Relaxed surfaces of BiZn2VO6 (P-1)

Miller indices refer to the conventional cell with roughly a = 5.8 Å, b = 6.9 Å, c = 7.0 Å, alpha = 80.8°, beta = 79.0°, gamma = 80.8°. A slab's termination, or an adsorbate's site, needn't be the most stable one. Unless it was free, the lattice is the bulk crystal's, which may come from another functional.

A (102) slab with CO added as an adsorbate (6 Bi, 1 C, 37 O, 6 V and 12 Zn atoms), relaxed in r2SCAN with the first 38 atoms held:
62
Lattice="6.8633 0 0 -0.7189 12.1789 0 0 0 23.254" pbc="T T F"
O 0.761 0.691 6.298
O 6.091 3.014 6.337
O 3.265 11.709 6.261
O 2.442 7.086 6.915
O 5.752 8.439 6.934
O 1.048 10.01 6.869
Bi 5.81 10.556 7.025
V 0.148 1.898 7.224
Zn 0.723 7.84 7.171
Zn 5.632 4.636 7.298
V 2.454 10.929 7.442
Zn 4.01 7.877 7.504
O 3.809 4.28 7.562
Zn 2.193 5.319 7.621
Bi 3.574 2.11 7.722
O 0.163 5.798 7.774
O 1.484 2.765 8.029
O 3.627 9.821 8.133
O 5.896 1.167 8.367
O 2.041 12.108 8.629
O 4.382 6.875 9.34
O 0.907 8.305 9.269
O 6.206 10.616 9.267
O 6.459 3.898 9.827
O 2.04 5.334 9.767
O 3.429 2.366 9.872
Zn 6.373 0.307 10.041
Bi -0.117 5.983 9.951
Zn 1.426 3.055 10.141
V 0.329 9.531 10.228
V 3.372 6.183 10.526
Zn 2.993 0.479 10.613
Zn 4.91 3.228 10.713
Bi 3.817 9.73 10.803
O 0.99 1.168 10.882
O 4.105 11.815 10.927
O 1.661 10.38 10.987
O 4.358 5.098 11.487
O 6.186 8.824 11.411
O 2.787 7.402 11.491
O 1.656 3.609 12.127
O 5.383 2.336 12.378
O 0.068 5.89 12.617
O 2.928 0.747 12.733
Bi 0.826 1.384 13.028
O 3.536 9.896 12.978
Zn 1.532 10.4 13.124
Zn -0.302 7.821 13.214
O -0.102 11.41 13.198
V 1.241 4.779 13.314
V 4.277 1.6 13.526
Zn 2.967 7.877 13.568
Bi 4.745 5.153 13.728
Zn 4.977 10.932 13.704
O 4.815 7.278 13.847
O 2.648 5.704 13.888
O 1.241 8.634 13.864
O 5.195 0.495 14.433
O 3.672 2.82 14.445
O 0.424 4.006 14.496
C 5.471 9.806 15.575
O 5.819 9.384 16.554

A (102) slab with H2O added as an adsorbate (6 Bi, 2 H, 37 O, 6 V and 12 Zn atoms), relaxed in r2SCAN with the first 38 atoms held:
63
Lattice="6.8633 0 0 -0.7189 12.1789 0 0 0 23.254" pbc="T T F"
O 0.761 0.691 6.298
O 6.091 3.014 6.337
O 3.265 11.709 6.261
O 2.442 7.086 6.915
O 5.752 8.439 6.934
O 1.048 10.01 6.869
Bi 5.81 10.556 7.025
V 0.148 1.898 7.224
Zn 0.723 7.84 7.171
Zn 5.632 4.636 7.298
V 2.454 10.929 7.442
Zn 4.01 7.877 7.504
O 3.809 4.28 7.562
Zn 2.193 5.319 7.621
Bi 3.574 2.11 7.722
O 0.163 5.798 7.774
O 1.484 2.765 8.029
O 3.627 9.821 8.133
O 5.896 1.167 8.367
O 2.041 12.108 8.629
O 4.382 6.875 9.34
O 0.907 8.305 9.269
O 6.206 10.616 9.267
O 6.459 3.898 9.827
O 2.04 5.334 9.767
O 3.429 2.366 9.872
Zn 6.373 0.307 10.041
Bi -0.117 5.983 9.951
Zn 1.426 3.055 10.141
V 0.329 9.531 10.228
V 3.372 6.183 10.526
Zn 2.993 0.479 10.613
Zn 4.91 3.228 10.713
Bi 3.817 9.73 10.803
O 0.99 1.168 10.882
O 4.105 11.815 10.927
O 1.661 10.38 10.987
O 4.358 5.098 11.487
O 6.18 8.81 11.403
O 2.782 7.397 11.498
O 1.669 3.613 12.127
O 5.394 2.327 12.366
O 0.071 5.88 12.582
O 2.937 0.75 12.731
Bi 0.824 1.353 13.035
O 3.531 9.879 12.988
Zn -0.29 7.78 13.121
Zn 1.556 10.406 13.128
O -0.085 11.399 13.181
V 1.237 4.775 13.304
V 4.295 1.591 13.519
Zn 2.945 7.873 13.568
Bi 4.726 5.127 13.74
Zn 5.008 10.877 13.78
O 2.642 5.706 13.892
O 4.819 7.274 13.882
O 1.202 8.635 13.896
O 5.216 0.481 14.409
O 3.707 2.829 14.438
O 0.405 4.01 14.48
H 5.236 8.656 15.042
H -0.262 9.374 15.117
O 5.642 9.53 15.238

A (102) slab with H2O added as an adsorbate (6 Bi, 2 H, 37 O, 6 V and 12 Zn atoms), relaxed in r2SCAN with the first 38 atoms held:
63
Lattice="6.8633 0 0 -0.7189 12.1789 0 0 0 23.254" pbc="T T F"
O 0.761 0.691 6.298
O 6.091 3.014 6.337
O 3.265 11.709 6.261
O 2.442 7.086 6.915
O 5.752 8.439 6.934
O 1.048 10.01 6.869
Bi 5.81 10.556 7.025
V 0.148 1.898 7.224
Zn 0.723 7.84 7.171
Zn 5.632 4.636 7.298
V 2.454 10.929 7.442
Zn 4.01 7.877 7.504
O 3.809 4.28 7.562
Zn 2.193 5.319 7.621
Bi 3.574 2.11 7.722
O 0.163 5.798 7.774
O 1.484 2.765 8.029
O 3.627 9.821 8.133
O 5.896 1.167 8.367
O 2.041 12.108 8.629
O 4.382 6.875 9.34
O 0.907 8.305 9.269
O 6.206 10.616 9.267
O 6.459 3.898 9.827
O 2.04 5.334 9.767
O 3.429 2.366 9.872
Zn 6.373 0.307 10.041
Bi -0.117 5.983 9.951
Zn 1.426 3.055 10.141
V 0.329 9.531 10.228
V 3.372 6.183 10.526
Zn 2.993 0.479 10.613
Zn 4.91 3.228 10.713
Bi 3.817 9.73 10.803
O 0.99 1.168 10.882
O 4.105 11.815 10.927
O 1.661 10.38 10.987
O 4.358 5.098 11.487
O 6.179 8.823 11.409
O 2.789 7.405 11.486
O 1.653 3.615 12.128
O 5.396 2.366 12.407
O 0.068 5.9 12.628
O 2.944 0.822 12.687
Bi 0.855 1.424 13.021
O 3.554 9.89 12.963
O -0.134 11.453 13.097
Zn -0.303 7.861 13.224
V 1.247 4.795 13.317
Zn 1.533 10.452 13.316
Zn 4.932 11.09 13.359
V 4.26 1.651 13.528
Zn 2.97 7.883 13.559
Bi 4.767 5.188 13.723
O 4.816 7.291 13.82
O 2.655 5.712 13.883
O 1.254 8.623 13.883
O 5.073 0.448 14.448
O 3.636 2.84 14.461
O 0.439 4.022 14.505
O 2.063 11.333 15.205
H 2.946 11.764 15.181
H 2.092 10.654 15.886

A (102) slab with H2O added as an adsorbate (6 Bi, 2 H, 37 O, 6 V and 12 Zn atoms), relaxed in r2SCAN with the first 38 atoms held:
63
Lattice="6.8633 0 0 -0.7189 12.1789 0 0 0 23.254" pbc="T T F"
O 0.761 0.691 6.298
O 6.091 3.014 6.337
O 3.265 11.709 6.261
O 2.442 7.086 6.915
O 5.752 8.439 6.934
O 1.048 10.01 6.869
Bi 5.81 10.556 7.025
V 0.148 1.898 7.224
Zn 0.723 7.84 7.171
Zn 5.632 4.636 7.298
V 2.454 10.929 7.442
Zn 4.01 7.877 7.504
O 3.809 4.28 7.562
Zn 2.193 5.319 7.621
Bi 3.574 2.11 7.722
O 0.163 5.798 7.774
O 1.484 2.765 8.029
O 3.627 9.821 8.133
O 5.896 1.167 8.367
O 2.041 12.108 8.629
O 4.382 6.875 9.34
O 0.907 8.305 9.269
O 6.206 10.616 9.267
O 6.459 3.898 9.827
O 2.04 5.334 9.767
O 3.429 2.366 9.872
Zn 6.373 0.307 10.041
Bi -0.117 5.983 9.951
Zn 1.426 3.055 10.141
V 0.329 9.531 10.228
V 3.372 6.183 10.526
Zn 2.993 0.479 10.613
Zn 4.91 3.228 10.713
Bi 3.817 9.73 10.803
O 0.99 1.168 10.882
O 4.105 11.815 10.927
O 1.661 10.38 10.987
O 4.358 5.098 11.487
O 6.186 8.842 11.42
O 2.803 7.413 11.496
O 1.666 3.599 12.159
O 5.371 2.353 12.4
O 0.136 5.908 12.629
O 2.935 0.771 12.74
Bi 0.841 1.418 13.028
O 3.544 9.911 12.981
Zn 1.516 10.381 13.133
O -0.096 11.427 13.193
V 1.259 4.787 13.341
Zn -0.3 7.832 13.263
Zn 4.952 11.049 13.449
V 4.276 1.615 13.551
Zn 2.991 7.866 13.586
Bi 4.764 5.157 13.789
O 1.271 8.624 13.85
O 2.654 5.692 13.936
O 4.828 7.276 13.854
O 5.208 0.494 14.414
O 3.683 2.796 14.537
O 0.425 4.02 14.54
H 6.004 4.243 16.126
H 4.548 3.764 16.222
O 5.098 4.562 16.284

A (102) slab (6 Bi, 36 O, 6 V and 12 Zn atoms), relaxed in r2SCAN with the first 38 atoms held:
60
Lattice="6.8633 0 0 -0.7189 12.1789 0 0 0 23.254" pbc="T T F"
O 0.761 0.691 6.298
O 6.091 3.014 6.337
O 3.265 11.709 6.261
O 2.442 7.086 6.915
O 5.752 8.439 6.934
O 1.048 10.01 6.869
Bi 5.81 10.556 7.025
V 0.148 1.898 7.224
Zn 0.723 7.84 7.171
Zn 5.632 4.636 7.298
V 2.454 10.929 7.442
Zn 4.01 7.877 7.504
O 3.809 4.28 7.562
Zn 2.193 5.319 7.621
Bi 3.574 2.11 7.722
O 0.163 5.798 7.774
O 1.484 2.765 8.029
O 3.627 9.821 8.133
O 5.896 1.167 8.367
O 2.041 12.108 8.629
O 4.382 6.875 9.34
O 0.907 8.305 9.269
O 6.206 10.616 9.267
O 6.459 3.898 9.827
O 2.04 5.334 9.767
O 3.429 2.366 9.872
Zn 6.373 0.307 10.041
Bi -0.117 5.983 9.951
Zn 1.426 3.055 10.141
V 0.329 9.531 10.228
V 3.372 6.183 10.526
Zn 2.993 0.479 10.613
Zn 4.91 3.228 10.713
Bi 3.817 9.73 10.803
O 0.99 1.168 10.882
O 4.105 11.815 10.927
O 1.661 10.38 10.987
O 4.358 5.098 11.487
O 6.181 8.837 11.413
O 2.792 7.409 11.484
O 1.654 3.606 12.126
O 5.389 2.348 12.379
O 0.072 5.897 12.618
O 2.932 0.762 12.727
Bi 0.843 1.423 13.032
O 3.538 9.913 12.983
Zn 1.506 10.396 13.135
O -0.113 11.433 13.192
V 1.243 4.787 13.312
Zn -0.312 7.842 13.251
V 4.272 1.629 13.526
Zn 4.93 11.075 13.467
Zn 2.973 7.874 13.583
Bi 4.751 5.163 13.73
O 4.811 7.278 13.824
O 1.255 8.63 13.842
O 2.65 5.704 13.887
O 5.186 0.52 14.426
O 3.66 2.846 14.44
O 0.429 4.01 14.491

A (102) slab (6 Bi, 36 O, 6 V and 12 Zn atoms), relaxed in HSE06+D4 with the first 38 atoms held:
60
Lattice="6.8633 0 0 -0.7189 12.1789 0 0 0 23.254" pbc="T T F"
O 0.761 0.691 6.298
O 6.091 3.014 6.337
O 3.265 11.709 6.261
O 2.442 7.086 6.915
O 5.752 8.439 6.934
O 1.048 10.01 6.869
Bi 5.81 10.556 7.025
V 0.148 1.898 7.224
Zn 0.723 7.84 7.171
Zn 5.632 4.636 7.298
V 2.454 10.929 7.442
Zn 4.01 7.877 7.504
O 3.809 4.28 7.562
Zn 2.193 5.319 7.621
Bi 3.574 2.11 7.722
O 0.163 5.798 7.774
O 1.484 2.765 8.029
O 3.627 9.821 8.133
O 5.896 1.167 8.367
O 2.041 12.108 8.629
O 4.382 6.875 9.34
O 0.907 8.305 9.269
O 6.206 10.616 9.267
O 6.459 3.898 9.827
O 2.04 5.334 9.767
O 3.429 2.366 9.872
Zn 6.373 0.307 10.041
Bi -0.117 5.983 9.951
Zn 1.426 3.055 10.141
V 0.329 9.531 10.228
V 3.372 6.183 10.526
Zn 2.993 0.479 10.613
Zn 4.91 3.228 10.713
Bi 3.817 9.73 10.803
O 0.99 1.168 10.882
O 4.105 11.815 10.927
O 1.661 10.38 10.987
O 4.358 5.098 11.487
O 6.196 8.847 11.394
O 2.799 7.394 11.463
O 1.659 3.608 12.128
O 5.37 2.362 12.39
O 0.089 5.882 12.59
O 2.933 0.792 12.724
Bi 0.857 1.418 13.004
O 3.553 9.905 12.955
Zn 1.492 10.384 13.119
Zn -0.289 7.806 13.236
O -0.112 11.448 13.165
V 1.251 4.785 13.291
Zn 4.924 11.098 13.439
V 4.268 1.642 13.525
Zn 2.995 7.887 13.586
Bi 4.743 5.162 13.697
O 4.823 7.259 13.803
O 1.267 8.623 13.827
O 2.66 5.691 13.851
O 5.167 0.527 14.406
O 3.667 2.831 14.449
O 0.456 4.031 14.471

A (102) slab with CO added as an adsorbate (6 Bi, 1 C, 37 O, 6 V and 12 Zn atoms), relaxed in HSE06+D4 with the first 38 atoms held:
62
Lattice="6.8633 0 0 -0.7189 12.1789 0 0 0 23.254" pbc="T T F"
O 0.761 0.691 6.298
O 6.091 3.014 6.337
O 3.265 11.709 6.261
O 2.442 7.086 6.915
O 5.752 8.439 6.934
O 1.048 10.01 6.869
Bi 5.81 10.556 7.025
V 0.148 1.898 7.224
Zn 0.723 7.84 7.171
Zn 5.632 4.636 7.298
V 2.454 10.929 7.442
Zn 4.01 7.877 7.504
O 3.809 4.28 7.562
Zn 2.193 5.319 7.621
Bi 3.574 2.11 7.722
O 0.163 5.798 7.774
O 1.484 2.765 8.029
O 3.627 9.821 8.133
O 5.896 1.167 8.367
O 2.041 12.108 8.629
O 4.382 6.875 9.34
O 0.907 8.305 9.269
O 6.206 10.616 9.267
O 6.459 3.898 9.827
O 2.04 5.334 9.767
O 3.429 2.366 9.872
Zn 6.373 0.307 10.041
Bi -0.117 5.983 9.951
Zn 1.426 3.055 10.141
V 0.329 9.531 10.228
V 3.372 6.183 10.526
Zn 2.993 0.479 10.613
Zn 4.91 3.228 10.713
Bi 3.817 9.73 10.803
O 0.99 1.168 10.882
O 4.105 11.815 10.927
O 1.661 10.38 10.987
O 4.358 5.098 11.487
O 6.199 8.836 11.394
O 2.792 7.387 11.469
O 1.659 3.613 12.13
O 5.376 2.336 12.38
O 0.085 5.877 12.589
O 2.932 0.779 12.728
Bi 0.846 1.384 13.004
O 3.547 9.888 12.954
Zn 1.511 10.381 13.115
Zn -0.284 7.792 13.196
O -0.099 11.431 13.176
V 1.247 4.779 13.293
V 4.279 1.615 13.519
Zn 2.979 7.882 13.566
Zn 4.963 10.981 13.625
Bi 4.735 5.16 13.699
O 4.823 7.262 13.82
O 2.656 5.691 13.857
O 1.246 8.623 13.855
O 5.174 0.509 14.416
O 3.687 2.817 14.437
O 0.45 4.027 14.473
C 5.451 9.797 15.602
O 5.735 9.334 16.578

A (102) slab with H2O added as an adsorbate (6 Bi, 2 H, 37 O, 6 V and 12 Zn atoms), relaxed in HSE06+D4 with the first 38 atoms held:
63
Lattice="6.8633 0 0 -0.7189 12.1789 0 0 0 23.254" pbc="T T F"
O 0.761 0.691 6.298
O 6.091 3.014 6.337
O 3.265 11.709 6.261
O 2.442 7.086 6.915
O 5.752 8.439 6.934
O 1.048 10.01 6.869
Bi 5.81 10.556 7.025
V 0.148 1.898 7.224
Zn 0.723 7.84 7.171
Zn 5.632 4.636 7.298
V 2.454 10.929 7.442
Zn 4.01 7.877 7.504
O 3.809 4.28 7.562
Zn 2.193 5.319 7.621
Bi 3.574 2.11 7.722
O 0.163 5.798 7.774
O 1.484 2.765 8.029
O 3.627 9.821 8.133
O 5.896 1.167 8.367
O 2.041 12.108 8.629
O 4.382 6.875 9.34
O 0.907 8.305 9.269
O 6.206 10.616 9.267
O 6.459 3.898 9.827
O 2.04 5.334 9.767
O 3.429 2.366 9.872
Zn 6.373 0.307 10.041
Bi -0.117 5.983 9.951
Zn 1.426 3.055 10.141
V 0.329 9.531 10.228
V 3.372 6.183 10.526
Zn 2.993 0.479 10.613
Zn 4.91 3.228 10.713
Bi 3.817 9.73 10.803
O 0.99 1.168 10.882
O 4.105 11.815 10.927
O 1.661 10.38 10.987
O 4.358 5.098 11.487
O 6.192 8.819 11.383
O 2.787 7.382 11.477
O 1.669 3.622 12.128
O 5.382 2.303 12.357
O 0.084 5.873 12.554
O 2.929 0.757 12.733
Bi 0.83 1.343 13.008
O 3.542 9.867 12.963
Zn -0.273 7.762 13.099
Zn 1.547 10.405 13.112
O -0.093 11.41 13.154
V 1.242 4.778 13.282
V 4.292 1.586 13.505
Zn 2.953 7.888 13.564
Bi 4.714 5.141 13.709
Zn 5.008 10.881 13.77
O 2.648 5.701 13.857
O 4.827 7.265 13.862
O 1.203 8.639 13.882
O 5.189 0.48 14.395
O 3.721 2.813 14.414
O 0.43 4.036 14.457
H 5.251 8.643 15.017
H -0.246 9.353 15.082
O 5.661 9.511 15.211
